Relaxed surfaces of Na2ZnIn3 (R-3m)

Miller indices refer to the conventional cell with roughly a = 6.1 Å, c = 14.0 Å. A slab's termination, or an adsorbate's site, needn't be the most stable one. Unless it was free, the lattice is the bulk crystal's, which may come from another functional.

A (10-11) slab (18 In, 12 Na and 6 Zn atoms), relaxed in r2SCAN:
36
Lattice="5.8129 0 0 -0.521 10.3515 0 0 0 29.5681" pbc="T T F"
In 0.532 7.417 7.587
Na 3.604 9.298 8.082
Na 0.966 4.166 8.175
In 5.447 1.57 9.821
In 3.867 4.095 9.794
In 2.446 6.686 9.807
In 0.745 9.479 9.789
Zn 2.526 1.585 10.033
Zn 5.188 6.646 10.073
Na 0.962 4.142 11.731
Na 3.617 9.315 11.712
In 0.812 7.635 12.257
In 4.003 2.441 12.404
Na 1.111 0.655 12.949
Na 3.749 5.874 12.949
In 3.969 0.65 14.784
In 2.365 3.247 14.78
Zn 5.276 3.289 14.816
In 0.802 5.826 14.784
Zn 2.141 8.362 14.752
In 5.052 8.404 14.788
Na 1.014 0.645 16.619
Na 3.668 5.778 16.619
In 3.413 9.211 17.165
In 0.792 4.016 17.311
Na 0.642 7.509 17.837
Na 3.799 2.337 17.856
Zn 2.229 5.006 19.495
Zn 4.891 10.066 19.535
In 1.97 10.081 19.748
In 0.859 2.173 19.779
In 4.971 4.966 19.761
In 3.55 7.557 19.774
Na 0.638 7.485 21.393
Na 3.813 2.353 21.486
In 1.072 4.235 21.981

A (10-11) slab (9 In, 6 Na and 3 Zn atoms), relaxed in r2SCAN with the first 6 atoms held:
18
Lattice="5.8129 0 0 -2.646 5.1758 0 0 0 27.7222" pbc="T T F"
Na -1.003 4.17 12.326
In 1.844 2.428 12.938
Na 4.691 0.687 13.55
In 1.844 0.65 15.396
Zn 0.521 3.238 15.396
In 3.427 3.238 15.396
Na 1.689 2.523 7.528
In 4.445 0.837 8.033
Na -1.115 4.239 8.732
In 0.235 1.633 10.479
Zn 3.146 1.632 10.539
In 1.819 4.223 10.479
Na 4.796 0.622 17.216
In -0.762 4.023 17.861
Na 2.025 2.318 18.601
Zn -2.241 4.928 20.099
In -0.861 2.294 20.467
In 0.732 4.898 20.467

A (12-32) slab (36 In, 24 Na and 12 Zn atoms), relaxed in r2SCAN:
72
Lattice="10.3646 0 0 2.6757 14.9436 0 0 0 26.2791" pbc="T T F"
In 9.564 5.341 7.617
Na 7.977 2.255 7.896
Na 4.007 9.834 8.018
Zn 6.411 7.787 8.108
In 0.925 2.895 8.252
In 4.018 6.445 8.273
In 10.534 13.838 8.328
In 7.436 10.243 8.409
Na 4.196 3.218 8.902
Na 10.674 10.593 8.979
In 6.764 5.268 9.147
In 2.758 12.785 9.336
Zn 1.578 5.479 9.389
Zn 8.208 12.748 9.497
Na 2.641 0.139 9.646
Na 9.17 7.607 9.933
In 5.548 11.858 10.045
In 6.123 0.47 10.099
In 2.25 7.971 10.238
In 9.338 4.116 10.458
Na 9.567 0.826 10.772
Na 5.62 8.446 10.977
In 1.651 3.102 11.225
Zn 6.774 3.11 11.209
Zn 2.946 10.558 11.171
In 8.128 10.542 11.375
Na 4.143 5.408 11.725
Na 10.653 12.83 11.758
In 4.351 1.993 12.101
In 3.766 13.133 12.138
In 7.528 5.745 12.172
In 10.807 9.432 12.26
Na 11.023 6.133 12.65
Na 7.162 13.591 12.562
In 6.97 0.821 13.083
Zn 1.845 0.942 13.118
Zn 8.227 8.358 13.161
In 3.103 8.478 13.196
Na 9.414 3.167 13.63
Na 5.587 10.653 13.717
In 12.305 14.811 14.019
In 2.544 3.554 14.107
In 8.983 11.11 14.141
In 5.721 7.306 14.178
Na 2.095 11.413 14.521
Na 5.93 3.892 14.555
In 4.62 13.701 14.904
Zn 3.299 6.19 15.07
In 8.421 6.197 15.055
Zn 9.803 13.685 15.108
Na 4.452 0.854 15.302
Na 10.87 8.473 15.507
In 11.099 5.183 15.821
In 7.822 1.329 16.041
In 3.949 8.829 16.18
In 7.2 12.385 16.234
Na 0.902 1.692 16.346
Na 7.431 9.16 16.633
Zn 4.54 11.495 16.782
Zn 8.494 3.821 16.89
In 9.99 11.458 16.944
In 3.308 4.031 17.132
Na 12.439 13.65 17.3
Na 5.877 6.081 17.378
In 5.312 14 17.87
In 6.055 2.855 18.006
In 9.148 6.404 18.028
In 2.214 10.405 17.951
Zn 3.662 1.512 18.172
Na 8.741 14.409 18.261
Na 2.096 7.044 18.383
In 10.873 3.959 18.663

A (01-12) slab (24 In, 16 Na and 8 Zn atoms), relaxed in r2SCAN:
48
Lattice="5.8129 0 0 0 12.1355 0 0 0 31.5933" pbc="T T F"
In 0.301 9.102 7.458
Zn 3.405 9.102 7.91
Na 4.744 6.077 8.397
Na 4.744 12.126 8.397
In 1.793 7.416 9.396
In 1.793 10.787 9.396
In 1.855 1.619 9.509
In 1.855 4.448 9.509
Na 4.836 3.034 10.623
Na 4.867 9.102 10.621
In 3.412 0.037 11.571
Zn 0.518 0.064 11.603
Zn 0.518 6.004 11.603
In 3.412 6.031 11.571
Na 2.056 9.102 12.581
Na 2.042 3.034 12.692
In 5.013 7.558 13.646
In 5.013 10.645 13.646
In 5.004 1.525 13.734
In 5.004 4.543 13.734
Na 2.165 6.073 14.751
Na 2.165 12.13 14.751
In 0.779 9.102 15.727
Zn 3.678 3.034 15.839
Zn 3.698 9.102 15.755
In 0.784 3.034 15.867
Na 5.211 0.005 16.843
Na 5.211 6.063 16.843
In 2.363 1.49 17.948
In 2.363 4.577 17.948
In 2.372 7.592 17.859
In 2.372 10.611 17.859
Na 5.334 9.102 18.902
Na 5.319 3.034 19.012
Zn 1.045 6.131 19.99
In 3.963 6.105 20.023
Zn 1.045 12.072 19.99
In 3.963 12.099 20.023
Na 2.508 3.034 20.972
Na 2.54 9.102 20.971
In 5.52 7.687 22.085
In 5.52 10.516 22.085
In 5.583 1.348 22.197
In 5.583 4.72 22.197
Na 2.632 0.009 23.196
Na 2.632 6.058 23.196
Zn 3.971 3.034 23.683
In 1.262 3.034 24.135

A (11-23) slab (30 In, 20 Na and 10 Zn atoms), relaxed in r2SCAN with the first 18 atoms held:
60
Lattice="5.8129 0 0 0.521 20.0424 0 0 0 27.5152" pbc="T T F"
Na 4.81 5.828 11.54
Na 2.164 15.849 11.54
In 1.844 1.254 12.488
In 5.011 11.275 12.488
Na 2.045 6.702 13.437
Na 5.212 16.723 13.437
Zn 0.521 3.509 13.758
In 3.427 3.509 13.758
In 5.011 8.52 13.758
In 0.781 13.531 13.758
Zn 3.688 13.531 13.758
In 2.365 18.541 13.758
Na 4.81 0.317 14.079
Na 2.164 10.338 14.079
In 5.011 5.764 15.027
In 2.365 15.786 15.027
Na 2.045 1.191 15.976
Na 5.212 11.212 15.976
In 4.483 2.378 7.495
Na 4.771 7.523 8.276
Na 2.074 17.719 8.295
In 0.335 4.462 8.609
In 3.432 14.548 8.653
In 4.971 19.76 8.734
In 1.56 9.601 8.826
Na 4.788 11.498 8.822
Zn 3.315 4.431 8.947
Na 1.659 1.429 8.965
Zn 0.704 14.724 9.024
In 4.935 16.917 9.703
In 1.911 6.74 9.764
Na 2.06 12.226 10.91
Na 4.716 2.212 10.994
In 3.544 9.078 10.982
In 4.986 14.009 11.226
In 0.8 19.028 11.151
Zn 3.686 19.082 11.233
In 1.79 4.069 11.296
Zn 0.573 8.909 11.381
Zn 3.636 8.131 16.134
In 2.418 12.971 16.219
In 5.035 3.031 16.29
Zn 1.044 18 16.282
In 3.93 18.054 16.364
In 0.665 7.962 16.533
Na 5.305 14.828 16.522
Na 2.149 4.814 16.605
In 5.087 0.123 17.812
In 2.297 10.3 17.751
Zn 3.505 2.316 18.491
Zn 0.894 12.609 18.568
Na 2.55 15.611 18.551
Na 5.234 5.542 18.693
In 2.649 7.439 18.689
In 5.572 17.322 18.782
In 0.777 2.492 18.862
In 3.874 12.578 18.906
Na 5.25 9.517 19.239
Na 2.656 19.364 19.22
In 5.539 14.662 20.02
